Relaxed surfaces of Ni6MnO8 (Fm-3m)

Miller indices refer to the conventional cell with roughly a = 8.3 Å. A slab's termination, or an adsorbate's site, needn't be the most stable one. Unless it was free, the lattice is the bulk crystal's, which may come from another functional.

A (100) slab (2 Mn, 12 Ni and 16 O atoms, net moment 6 μB), relaxed in r2SCAN:
30
Lattice="5.8474 0 0 0 5.8761 0 0 0 22.575" pbc="T T F"
O 0.052 2.613 7.099
Ni 1.536 1.675 7.273
Ni 4.415 1.682 7.287
O 2.976 2.759 7.287
Ni 0.017 3.052 9.12
O 1.629 1.552 9.228
O 4.283 1.563 9.238
Mn 2.943 2.991 9.212
O 1.636 4.298 9.274
O 4.261 4.305 9.265
Ni 2.959 5.835 9.268
O 2.941 2.919 11.116
O 2.928 0.013 11.317
Ni 1.469 1.468 11.277
Ni 4.413 1.466 11.278
O 0.025 2.952 11.258
Ni 1.483 4.406 11.298
Ni 4.386 4.404 11.297
O 0.012 5.857 11.459
O 1.316 1.36 13.301
O 4.538 1.367 13.31
Ni 5.841 2.897 13.307
O 1.323 4.49 13.347
O 4.517 4.501 13.337
Mn 0.009 0.053 13.363
Ni 2.935 0.114 13.455
Ni 1.417 4.613 15.302
Ni 4.385 4.62 15.288
O 5.824 5.697 15.288
O 2.9 5.551 15.476

A (100) slab with H2O added as an adsorbate (2 H, 2 Mn, 12 Ni and 17 O atoms, net moment 4 μB), relaxed in r2SCAN with the first 19 atoms held:
33
Lattice="5.8474 0 0 0 5.8761 0 0 0 22.575" pbc="T T F"
O 0.052 2.613 5.849
Ni 1.536 1.675 6.023
Ni 4.415 1.682 6.037
O 2.976 2.759 6.037
Ni 0.017 3.052 7.87
O 1.629 1.552 7.978
O 4.283 1.563 7.988
Mn 2.943 2.991 7.962
O 1.636 4.298 8.024
O 4.261 4.305 8.015
Ni 2.959 5.835 8.018
O 2.941 2.919 9.866
Ni 1.469 1.468 10.027
Ni 4.413 1.466 10.028
O 0.025 2.952 10.008
Ni 1.483 4.406 10.048
Ni 4.386 4.404 10.047
O 2.928 0.013 10.067
O 0.012 5.857 10.209
O 1.329 1.354 12.026
O 4.508 1.362 12.039
Ni 2.926 0.102 12.092
Mn 5.834 0.061 12.122
Ni 0.011 2.91 12.133
O 4.495 4.534 12.142
O 1.347 4.544 12.155
Ni 1.675 4.987 14.012
O 5.824 5.795 14.02
Ni 4.361 4.518 14.131
H 5.658 1.643 14.301
O 5.775 2.638 14.251
H 0.786 2.816 14.668
O 2.888 4.366 15.061

A (100) slab (2 Mn, 12 Ni and 16 O atoms, net moment 6 μB), relaxed in r2SCAN with the first 19 atoms held:
30
Lattice="5.8474 0 0 0 5.8761 0 0 0 22.575" pbc="T T F"
O 0.052 2.613 5.849
Ni 1.536 1.675 6.023
Ni 4.415 1.682 6.037
O 2.976 2.759 6.037
Ni 0.017 3.052 7.87
O 1.629 1.552 7.978
O 4.283 1.563 7.988
Mn 2.943 2.991 7.962
O 1.636 4.298 8.024
O 4.261 4.305 8.015
Ni 2.959 5.835 8.018
O 2.941 2.919 9.866
Ni 1.469 1.468 10.027
Ni 4.413 1.466 10.028
O 0.025 2.952 10.008
Ni 1.483 4.406 10.048
Ni 4.386 4.404 10.047
O 2.928 0.013 10.067
O 0.012 5.857 10.209
Mn 0.002 0.047 12.132
Ni 2.918 0.1 12.098
O 1.317 1.359 12.059
O 4.522 1.359 12.064
Ni 5.836 2.91 12.077
O 1.365 4.545 12.098
O 4.486 4.54 12.094
O 5.837 5.581 14.008
Ni 1.425 4.446 14.106
Ni 4.446 4.399 14.095
O 2.929 3.865 14.73
